Relaxed point defects in ZrMo2 (Fd-3m)

Each is one defect in a periodic cell, named by the atoms that it adds and removes. Nearby atoms may have rearranged, and its site needn't be the most stable one. Unless it was free, the lattice is the bulk crystal's, which may come from another functional.

One interstitial H atom (HMo8Zr4), relaxed in r2SCAN with the lattice free:
13
Lattice="3.8053 -3.7939 0.0099 -0.0126 0.0071 -7.6422 7.6494 -0.0004 15.2971" pbc="T T T"
Mo 3.782 -3.766 -3.795
Mo 5.694 -3.761 -1.888
Mo 3.779 -1.864 -1.904
Mo 7.57 -3.738 0.028
Mo 1.876 -1.85 0.011
Zr 4.719 -2.863 0.999
Zr 2.843 -0.929 2.896
Mo 5.711 -1.875 3.86
Zr 8.572 -2.819 4.81
Zr 6.692 -0.916 6.68
H 5.25 -0.977 8.135
Mo 9.526 -3.746 9.625
Mo 7.63 -1.885 9.601
